Relaxed structures from a DFT study of an N dangling bond (backed by two Si) near the interface of Si3N4 on the polar faces of Al0.25Ga0.75N

They can include metastable forms and reference structures, such as a clean host or a free molecule. Learned potentials proposed many of the starting structures, and made any amorphous part.

A periodic cell (Al40Ga110H41N292Si100, charge +1), relaxed in HSE06:
583
Lattice="11.0371 11.4701 0 -11.9201 11.4701 0 -0.3003 -0.2072 23.7841" pbc="T T T"
H -4.151 10.3 0.048
H 7.251 10.332 0.014
N 0.045 6.644 0.545
N 9.758 12.686 0.466
N -0.401 18.069 0.52
N -2.298 4.43 0.668
N -1.816 12.631 0.659
N -2.745 15.853 0.675
N 0.751 3.533 0.833
N -7.183 11.075 0.771
N 4.301 11.075 0.761
N -4.951 13.461 0.842
N 6.552 13.454 0.792
N -8.099 14.186 0.837
N 3.38 14.175 0.799
N 0.297 14.934 0.811
N -5.835 16.494 0.765
N 5.644 16.496 0.757
N 1.673 20.363 0.841
N -1.361 21.147 0.816
N -3.181 7.374 0.925
N -6.25 8.034 0.915
N 5.242 8.043 0.912
N 2.116 8.905 0.854
N -0.939 9.686 0.868
N -10.29 11.886 0.949
N 2.648 17.262 0.944
N -3.615 18.84 0.906
N 3.099 5.81 0.961
N -4.029 10.411 1.04
N 7.466 10.424 0.996
N 1.169 11.88 0.968
Ga 8.302 13.979 1.236
Al 9.248 10.973 1.305
Ga -1.778 19.322 1.323
Al 0.405 1.685 1.352
Ga -0.525 4.877 1.399
Ga -3.651 5.572 1.443
Ga 1.792 7.056 1.389
Ga -1.344 7.85 1.351
Al 0.827 10.182 1.443
Al -2.266 10.907 1.444
Ga -5.402 11.742 1.437
Ga 6.095 11.751 1.424
Ga -8.568 12.362 1.443
Ga 2.909 12.357 1.424
Al -0.04 13.133 1.421
Ga -3.266 14.022 1.397
Ga -6.264 14.67 1.42
Ga 5.242 14.659 1.385
Ga 2.134 15.549 1.441
Ga -0.954 16.321 1.383
Ga -4.089 17.052 1.436
Al 4.309 17.729 1.449
Ga 1.343 18.513 1.369
Al 0.391 21.659 1.418
Ga 2.572 4.102 1.464
Al 4.76 6.274 1.458
Ga 6.987 8.635 1.538
Ga -7.59 9.325 1.498
Ga 3.898 9.331 1.496
Ga -4.514 8.613 1.56
N -2.69 2.519 3.243
N 9.225 10.938 3.223
N 0.355 1.758 3.267
N -0.518 4.847 3.309
N -1.383 7.835 3.307
N 0.853 10.071 3.346
N -2.269 10.92 3.314
N -0.098 13.217 3.308
N -3.146 13.99 3.331
N 5.211 14.789 3.344
N -0.959 16.304 3.296
N -1.819 19.305 3.282
N 0.415 21.544 3.324
N 2.569 4.057 3.407
N -3.66 5.544 3.364
N 4.825 6.329 3.375
N 1.731 7.112 3.379
N 6.947 8.614 3.444
N -7.589 9.317 3.42
N 3.894 9.322 3.42
N -5.404 11.672 3.386
N 6.081 11.677 3.367
N -8.434 12.425 3.385
N 3.043 12.421 3.372
N -6.271 14.793 3.372
N 2.123 15.514 3.388
N -4.096 17.015 3.358
N 4.373 17.792 3.368
N 1.286 18.576 3.362
N -4.543 8.604 3.464
Al 3.04 5.828 3.928
Ga -10.242 11.915 3.918
Ga 1.246 11.908 3.937
Ga 9.653 12.713 3.934
Ga 6.554 13.485 3.922
Al 2.592 17.29 3.916
Ga -1.378 21.116 3.924
Ga 0.797 3.52 3.968
Ga -2.28 4.286 3.951
Ga -0.035 6.603 4.002
Ga -3.156 7.334 3.989
Al -6.277 8.069 4.019
Al 5.215 8.08 4.013
Al 2.139 8.851 4.006
Ga -0.93 9.629 3.969
Ga -4.054 10.421 4.008
Ga 7.452 10.436 3.964
Ga -7.148 11.138 4.044
Ga 4.342 11.144 4.032
Ga -1.831 12.703 3.99
Ga -4.955 13.477 3.969
Ga -8.032 14.225 3.999
Ga 3.457 14.22 3.983
Ga 0.359 14.989 3.978
Ga -2.717 15.775 3.979
Al -5.836 16.528 3.981
Al 5.639 16.521 3.971
Ga -0.478 18.073 3.986
Ga -3.592 18.814 3.973
Al 1.689 20.319 3.995
N 2.552 17.306 5.841
N -1.384 1.226 5.886
N 0.771 3.542 5.92
N -2.23 4.298 5.899
N 2.998 5.84 5.851
N -0.034 6.555 5.947
N -3.148 7.356 5.92
N -6.295 8.123 5.896
N 5.193 8.128 5.89
N -9.321 8.847 5.894
N 2.164 8.85 5.904
N -0.944 9.644 5.908
N -4.068 10.449 5.946
N 7.421 10.454 5.914
N -10.232 11.928 5.889
N 1.251 11.927 5.901
N -1.829 12.694 5.925
N -4.944 13.424 5.924
N 6.545 13.428 5.893
N -8.032 14.218 5.936
N 3.45 14.217 5.923
N 0.33 15.011 5.925
N -2.67 15.773 5.916
N -5.814 16.512 5.862
N 5.661 16.509 5.854
N -0.477 18.024 5.934
N -3.587 18.829 5.907
N -1.389 21.118 5.874
N -7.119 11.125 5.991
N 4.367 11.129 5.981
Ga -2.719 2.496 6.51
Ga 2.563 4.05 6.527
Al -0.5 4.798 6.527
Ga -3.61 5.552 6.5
Ga 4.772 6.321 6.518
Al 1.721 7.09 6.495
Ga -1.37 7.864 6.547
Ga -4.512 8.633 6.517
Ga 6.976 8.645 6.502
Al -7.592 9.359 6.527
Al 3.896 9.363 6.523
Ga -10.652 10.143 6.546
Ga 9.209 10.915 6.538
Al 6.106 11.682 6.527
Ga -3.167 13.969 6.528
Ga -6.262 14.731 6.544
Ga 5.224 14.725 6.53
Ga 2.127 15.517 6.524
Al -0.937 16.272 6.532
Ga -4.052 17.033 6.505
Ga 4.326 17.783 6.515
Al 1.277 18.559 6.487
Ga -1.809 19.342 6.53
Ga 0.38 1.735 6.557
Ga 0.833 10.141 6.562
Ga -2.275 10.908 6.562
Al -5.385 11.677 6.55
Ga -8.476 12.432 6.569
Ga 3.013 12.432 6.567
Ga -0.056 13.205 6.571
N -0.49 4.788 8.421
N -3.654 5.55 8.433
N 1.724 7.09 8.381
N 6.948 8.625 8.444
N -7.561 9.325 8.414
N 3.926 9.327 8.41
N -5.391 11.682 8.446
N 6.096 11.684 8.431
N -0.928 16.259 8.422
N -4.096 17.025 8.436
N 1.283 18.562 8.376
N 0.414 1.699 8.525
N -2.722 2.5 8.45
N 2.607 4.006 8.484
N -6.655 6.311 8.472
N 4.826 6.314 8.475
N -1.376 7.905 8.483
N -4.537 8.62 8.456
N -10.635 10.188 8.517
N 0.847 10.188 8.529
N -2.272 10.91 8.506
N 9.212 10.913 8.489
N -8.502 12.469 8.528
N 2.983 12.468 8.525
N -0.025 13.168 8.535
N -3.168 13.972 8.464
N -6.295 14.755 8.496
N 5.189 14.751 8.486
N 2.17 15.474 8.48
N -1.815 19.378 8.47
Ga -2.282 4.307 9.031
Al -5.374 5.03 9.049
Ga -0.039 6.598 9.03
Ga -3.168 7.354 9.022
Al -6.261 8.085 9.031
Al 5.226 8.088 9.027
Ga -2.722 15.783 9.028
Ga -0.481 18.072 9.025
Ga -3.606 18.83 9.017
Ga -1.393 1.234 9.107
Ga 0.84 3.513 9.132
Ga 3.021 5.812 9.091
Ga 2.159 8.85 9.105
Ga -9.329 8.854 9.108
Ga -4.059 10.403 9.09
Ga 7.429 10.407 9.081
Ga -7.177 11.129 9.069
Ga 4.313 11.13 9.062
Ga -1.835 12.703 9.111
Ga -4.948 13.467 9.095
Ga 6.541 13.467 9.087
Al -8.028 14.227 9.106
Al 3.457 14.225 9.101
Ga 0.403 14.985 9.133
Al -5.816 16.503 9.055
Ga 2.578 17.282 9.087
Ga -0.92 9.688 9.195
Al -10.208 11.921 9.168
Al 1.278 11.922 9.171
Ga -1.363 21.162 9.187
N -5.35 4.999 10.941
N -3.138 7.379 10.928
N -6.27 8.084 10.917
N 5.219 8.082 10.914
N -2.724 15.786 10.947
N -5.791 16.468 10.946
N -0.458 18.11 10.947
N -3.574 18.85 10.924
N -1.411 1.295 11.05
N -2.284 4.313 10.954
N 2.967 5.84 11.037
N -0.018 6.639 10.952
N -4.055 10.408 11.048
N 7.436 10.408 11.042
N -7.221 11.044 11.005
N 4.269 11.043 11.002
N -1.855 12.765 11.05
N -8.022 14.234 11.004
N 3.464 14.233 10.998
N 2.523 17.31 11.032
N 0.818 3.497 11.128
N -9.305 8.804 11.075
N 2.187 8.796 11.065
N -10.238 11.92 11.09
N 1.25 11.923 11.094
N -4.89 13.448 11.06
N 6.6 13.449 11.056
N 0.381 14.966 11.126
N -0.92 9.753 11.209
N -1.363 21.222 11.206
Ga -0.512 4.865 11.529
Ga -0.951 16.334 11.52
Al 0.351 1.709 11.648
Al -2.691 2.579 11.578
Ga -3.62 5.618 11.585
Ga -6.696 6.27 11.551
Ga 4.785 6.271 11.556
Ga -1.382 7.898 11.604
Ga -4.499 8.593 11.565
Ga 6.988 8.594 11.565
Al -7.557 9.262 11.6
Al 3.932 9.26 11.598
Ga -5.462 11.635 11.59
Ga 6.03 11.634 11.582
Al -0.091 13.179 11.64
Al -3.141 14.052 11.561
Ga -6.255 14.699 11.628
Ga 5.231 14.697 11.621
Ga -4.058 17.089 11.58
Ga -1.819 19.368 11.601
Al 1.67 7.067 11.672
Ga -2.353 11.026 11.748
Ga 9.134 11.027 11.75
Ga -8.45 12.435 11.705
Ga 3.043 12.435 11.703
Al 1.228 18.539 11.672
Ga 2.602 4.058 11.78
Ga 0.953 10.109 11.841
Ga 2.167 15.527 11.775
Ga -10.54 10.115 11.864
H 0.233 1.516 13.228
H -0.227 13 13.219
H -8.221 12.597 13.288
H 3.308 12.601 13.284
N -2.529 2.95 13.385
N -6.464 6.105 13.445
N -5.844 11.492 13.421
N 5.674 11.489 13.414
N -3.009 14.427 13.36
N -1.121 16.663 13.448
N -0.682 5.204 13.458
N -3.403 5.768 13.5
N 5.02 6.1 13.452
N 1.392 7.151 13.548
N -1.493 7.813 13.496
N -4.504 8.279 13.453
N 6.99 8.276 13.455
N 4.079 8.671 13.549
N -3.839 17.242 13.493
N 0.952 18.619 13.544
N -1.922 19.281 13.495
N -7.43 8.687 13.553
N 2.524 15.749 13.649
N 2.942 4.291 13.657
N -6.36 14.611 13.732
N 5.149 14.611 13.719
N -9.917 9.828 13.817
N 1.644 9.821 13.756
N -2.922 11.475 13.782
N 8.594 11.477 13.804
H -0.018 4.539 13.88
Si -2.324 4.569 13.932
H -7.223 9.621 13.94
H 4.276 9.606 13.937
H -5.388 14.864 13.944
H 6.12 14.866 13.927
Si -2.77 16.034 13.92
H -0.453 16.003 13.867
Si -3.089 7.412 14.008
Si -5.996 7.615 14.035
Si 5.502 7.606 14.042
Si -3.516 18.878 14.005
Si -0.217 6.846 14.114
Si -0.653 18.303 14.109
Si -7.376 16.127 14.211
Si 4.126 16.122 14.204
H 0.447 2.659 14.317
Si 2.407 8.332 14.297
H -2.168 10.985 14.317
H 0.027 14.153 14.265
Si 1.934 19.815 14.311
H 9.332 10.984 14.355
Si -6.321 12.828 14.446
Si 5.187 12.823 14.434
Si -4.538 11.196 14.478
Si 6.971 11.191 14.48
Si -3.099 13.2 14.53
Si 8.413 13.198 14.565
N 0.552 3.401 15.019
Si 0.966 10.607 15.029
N 0.139 14.855 15.006
Si 2.167 3.926 15.124
Si -10.587 10.606 15.112
N -4.667 12.863 15.135
N 6.834 12.857 15.142
Si 1.759 15.375 15.117
N 1.152 12.281 15.279
N -0.746 10.646 15.38
N -10.4 12.279 15.377
N -1.253 22.13 15.536
N -2.273 4.33 15.603
N -2.706 15.783 15.587
N -5.802 7.66 15.747
N -3.024 7.864 15.717
N -1.805 13.311 15.676
N -8.565 14.235 15.71
N 2.972 14.226 15.691
N -3.444 19.316 15.716
N -1.377 1.853 15.778
N 5.696 7.655 15.758
N -4.91 10.188 15.78
N 6.599 10.174 15.777
N 4.249 11.947 15.754
N -7.279 11.961 15.76
N -0.389 6.815 15.868
N -7.231 16.327 15.944
N 4.288 16.32 15.935
N -0.818 18.248 15.864
Si -0.86 3.477 16.037
N -8.684 8.043 16.005
N 2.823 8.056 16.001
Si -0.497 12.29 15.955
Si -1.295 14.919 15.999
Si -0.098 0.817 16.137
Si -8.907 12.671 16.136
Si 2.621 12.659 16.096
H -2.441 5.13 16.195
N 1.938 5.278 16.25
H -2.86 16.577 16.192
Si -4.461 8.6 16.28
Si 7.047 8.587 16.284
N 1.525 16.714 16.253
Si -1.668 7.628 16.744
Si -7.116 7.942 16.739
Si 4.382 7.946 16.749
N 1.306 10.042 16.684
Si -2.101 19.044 16.748
N -10.206 10.026 16.752
Si -6.242 10.877 16.756
Si 5.293 10.875 16.767
Si -7.399 14.841 16.834
Si 4.138 14.825 16.825
H 6.014 13.531 16.884
H -5.5 13.573 16.944
Si 3.429 5.42 17.05
Si 0.491 5.785 17.008
Si -0.355 10.227 17.023
Si 3.023 16.869 17.044
Si 0.066 17.21 16.995
Si -0.819 21.674 17.152
Si -8.985 9.158 17.443
Si 2.507 9.188 17.423
N -7.259 9.585 17.368
N 4.246 9.594 17.384
N -0.408 4.253 17.474
N -0.839 15.659 17.451
N -0.566 11.83 17.65
N 5.306 13.842 17.556
N -6.246 13.868 17.579
H -4.638 6.099 17.729
N -1.166 8.986 17.747
N 2.18 12.832 17.737
H -5.082 17.489 17.688
N -9.346 12.848 17.782
N -1.616 20.38 17.797
N -0.149 0.321 17.862
N -2.494 17.886 17.942
N 3.615 18.183 17.948
N -2.046 6.511 17.979
N 4.049 6.721 17.956
N -4.427 8.793 17.995
N 7.097 8.764 18.001
N -5.151 11.609 18.007
N 6.461 11.595 18.006
N 3.1 15.482 18.047
N 3.489 4.035 18.064
H 1.639 12.084 18.138
H -9.908 12.114 18.184
N 0.637 6.802 18.433
N 0.184 18.209 18.428
H -2.657 2.192 18.451
Si -3.962 17.441 18.642
Si -3.508 6.047 18.672
Si -4.155 10.401 18.68
Si 7.394 10.355 18.729
Si -9.235 14.218 18.791
Si 2.287 14.192 18.758
Si -1.385 3.943 18.922
Si -1.821 15.363 18.889
N -1.796 2.249 18.989
Si -6.08 12.769 18.99
Si 5.556 12.774 18.986
Si -1.478 12.135 19.054
N -2.156 13.688 19.106
N -3.082 4.484 19.212
Si -0.869 6.614 19.239
N -9.374 8.84 19.192
N 2.058 8.906 19.196
N -2.549 10.763 19.195
N -3.535 15.882 19.216
Si -1.324 17.979 19.222
Si -1.109 0.704 19.278
H -3.139 13.628 19.341
Si -1.377 9.465 19.442
N 8.996 10.676 19.363
Si -1.8 20.764 19.499
Si 6.526 8.113 19.558
Si -4.954 8.165 19.566
Si 4.283 6.286 19.667
Si 3.852 17.762 19.661
Si 1.625 7.312 19.794
N -6.953 11.388 19.821
N 4.682 11.424 19.825
N 0.902 14.469 19.791
Si 1.176 18.716 19.785
N 1.341 3.063 19.851
N -0.509 5.055 19.931
N -8.038 13.735 19.919
N 3.447 13.792 19.941
N -0.951 16.443 19.918
N -6.486 16.359 20.024
N 5.026 16.42 20.021
N 2.576 5.901 20.146
N -3.907 6.943 20.112
N -6.561 7.941 20.117
N 4.918 7.922 20.116
N 2.143 17.314 20.126
N -4.407 18.307 20.091
N -1.487 7.947 20.19
N 6.681 9.731 20.173
N -4.818 9.798 20.168
N -5.48 13.931 20.234
N 6.01 13.995 20.207
N -2.004 19.23 20.172
Si -4.331 4.091 20.295
N -0.111 10.394 20.34
N 1.923 11.813 20.255
Si -4.818 15.54 20.285
Si -9.768 10.064 20.427
Si 1.744 10.148 20.413
N -9.789 11.8 20.358
Si 1.152 4.699 20.476
N -0.546 11.843 20.532
Si 0.711 16.092 20.454
N -0.467 21.351 20.469
Si -6.712 9.737 20.646
Si 3.495 12.245 20.635
Si -7.005 14.819 20.62
Si 4.498 14.878 20.585
Si 4.829 9.737 20.655
Si -8.156 12.193 20.654
Si 0.815 12.974 20.77
Si 1.13 1.616 20.91
N -0.485 0.954 20.999
H -0.825 22.169 20.974
Si -2.727 7.466 21.322
Si -3.214 18.817 21.31
N 0.727 7.436 21.422
H 0.117 8.247 21.369
N 0.266 18.778 21.405
H -0.276 19.641 21.378
N -8.354 9.885 21.523
N 3.169 9.884 21.519
H -4.22 12.399 21.514
Si -4.263 10.076 21.793
Si 7.296 10.069 21.772
N -4.115 4.366 22.032
N 7.954 11.732 22.024
N -3.578 11.771 22.021
N -4.587 15.776 22.036
N 0.791 4.862 22.19
N -1.903 6.089 22.198
N 8.221 8.707 22.179
N -3.27 8.79 22.216
N 4.075 15.124 22.24
N 0.306 16.2 22.168
N -2.368 17.438 22.196
N -5.972 10.126 22.257
N 5.562 10.129 22.262
N -7.863 12.41 22.33
N 3.712 12.419 22.321
N 1.22 13.66 22.327
N -7.421 15.101 22.262
Si -1.661 1.27 22.375
N 1.667 2.311 22.4
N -1.36 3.064 22.372
H 5.457 6.127 22.385
H -6.024 6.153 22.395
H 7.143 12.263 22.358
N -1.844 14.345 22.396
Si -0.144 6.274 22.51
Si -0.599 17.644 22.486
Si -2.505 4.446 22.682
Si -2.991 15.85 22.69
Si -7.446 10.823 22.806
Si 4.076 10.816 22.798
Si -2.426 12.754 22.789
Si -6.173 16.211 22.797
Si 5.324 16.234 22.786
Si 0.373 3.376 22.894
Si -8.51 13.878 22.904
Si 3.004 13.865 22.861
Si -0.059 14.702 22.869
H 1.88 8.686 23.618
H -1.312 9.487 23.632
H 1.444 20.146 23.605
H -1.705 20.92 23.578
H -3.533 7.328 23.7
H -6.515 7.881 23.68
H 4.968 7.889 23.677
H -3.971 18.812 23.682
